Relaxed structures from a DFT study of the aqueous cleavage of the Ga-N bond of Ga(OH)2(H2O)-NHGa(OH)2(H2O) (a cluster model of GaN) by H2O2 (keeping its O-O bond); 3 further explicit waters

They can include metastable forms and fragments. Learned potentials proposed many of the starting structures.

The reactants' complex (2 Ga, 17 H, 1 N and 11 O atoms, singlet), relaxed in B3LYP-D4 in a continuum of water:
31
pbc="F F F"
O 0.572 -0.194 -2.866
Ga 1.134 -0.529 -1.143
O 2.739 -1.379 -0.826
O 1.562 1.183 -0.37
N -0.369 -1.363 -0.225
Ga -0.803 -0.947 1.659
O 0.716 -0.733 2.709
O -1.73 0.664 1.485
O -1.783 -2.318 2.419
O 2.8 0.506 1.858
O 3.738 -0.535 1.509
O -3.274 0.213 -0.81
O -0.602 2.504 -0.105
O -1.491 1.53 -2.547
H 1.28 0.157 -3.427
H 2.674 -2.344 -0.888
H 0.734 1.777 -0.219
H 2.054 1.063 0.498
H -1.222 -1.16 -0.761
H 0.902 -1.515 3.25
H -2.126 0.967 2.315
H -0.24 -2.379 -0.292
H -2.602 -2.484 1.928
H 2.007 -0.006 2.247
H 3.389 -0.88 0.633
H -2.833 0.411 0.045
H -2.713 0.667 -1.475
H -0.989 2.299 -0.988
H -1.069 1.889 0.524
H -1.72 2.013 -3.355
H -0.736 0.926 -2.783

The products' complex (2 Ga, 17 H, 1 N and 11 O atoms, singlet), relaxed in B3LYP-D4 in a continuum of water:
31
pbc="F F F"
O -0.621 -3.541 0.591
Ga 0.014 -1.856 0.256
O 1.026 -1.548 -1.243
O 1.162 -1.299 1.698
N -1.565 -0.673 0.382
Ga 0.986 2.088 0.605
O -0.516 1.696 1.644
O 2.295 0.904 1.213
O 1.582 3.828 0.764
O 1.661 0.971 -1.812
O 0.542 1.666 -1.194
O -0.228 -0.132 3.594
O -1.632 0.582 -2.278
O -0.718 -1.726 -3.414
H 0.053 -4.22 0.433
H 0.492 -1.727 -2.051
H 1.703 -0.442 1.46
H 0.629 -1.008 2.503
H -1.888 -0.386 -0.555
H -1.072 2.472 1.809
H 3.044 0.847 0.6
H 1.147 4.411 0.124
H -2.345 -1.122 0.87
H 1.462 0.014 -1.58
H -0.842 1.062 -1.9
H -1.097 -0.52 3.777
H -0.4 0.615 2.957
H -1.321 0.202 0.888
H -2.156 1.248 -2.747
H -0.306 -1.549 -4.272
H -1.091 -0.858 -3.122

An intermediate (2 Ga, 17 H, 1 N and 11 O atoms, singlet), relaxed in B3LYP-D4 in a continuum of water:
31
pbc="F F F"
O 1.813 1.266 1.881
Ga 1.157 -0.367 1.343
O 1.64 -1.955 2.144
O -0.746 -0.397 1.638
N 1.483 -0.412 -0.585
Ga 0.419 0.793 -1.727
O -1.213 -0.035 -2.037
O 0.478 -3.686 0.317
O 1.258 1.183 -3.317
O 1.318 2.893 -0.21
O 0.057 2.334 -0.678
O -3.441 1.081 -0.826
O -1.705 1.993 1.25
O -1.646 -1.974 -0.177
H 1.537 1.524 2.772
H 2.601 -2.068 2.194
H -1.17 0.518 1.558
H 0.966 -3.147 0.988
H 2.478 -0.215 -0.742
H -0.901 -2.621 -0.144
H 1.11 -3.815 -0.407
H 1.337 -1.372 -0.917
H 2.093 1.654 -3.178
H 1.493 2.376 0.627
H -1.371 -0.196 -2.98
H -2.667 0.69 -1.295
H -3.041 1.471 -0.025
H -1.015 2.241 0.566
H -1.641 2.644 1.964
H -1.476 -1.385 -0.955
H -1.203 -1.016 0.958

A reactant or product on its own (1 Ga, 5 H and 5 O atoms, singlet), relaxed in B3LYP-D4 in a continuum of water:
11
pbc="F F F"
O 1.435 1.4 1.146
O 0.047 1.011 1.377
Ga -0.328 -0.401 0.21
O -2.074 -0.928 0.258
O 0.965 -1.686 0.203
O -0.105 0.428 -1.617
H 1.892 0.995 1.904
H -2.676 -0.182 0.4
H 0.655 -2.502 -0.217
H 0.811 0.63 -1.88
H -0.623 1.236 -1.785
